Relaxed point defects in LuCoSi3 (I4mm)

Each is one defect in a periodic cell, named by the atoms that it adds and removes. Nearby atoms may have rearranged, and its site needn't be the most stable one. Unless it was free, the lattice is the bulk crystal's, which may come from another functional.

One interstitial H atom (Co2HLu2Si6), relaxed in r2SCAN with the lattice free:
11
Lattice="2.0309 -1.9542 -4.7018 -2.0269 2.0285 -4.731 4.0606 3.9856 -0.0324" pbc="T T T"
Si 2.101 2.013 -8.835
Si 2.084 3.929 -7.24
Co 0.057 0.106 -6.256
H 0.049 1.266 -5.281
Lu 2.153 2.029 -4.802
Si 4.107 3.955 -4.058
Si 2.11 0.055 -2.606
Si 2.072 4.013 -2.568
Si 0.069 1.952 -2.52
Co 2.095 2.024 -1.581
Lu 4.053 3.991 -0.087
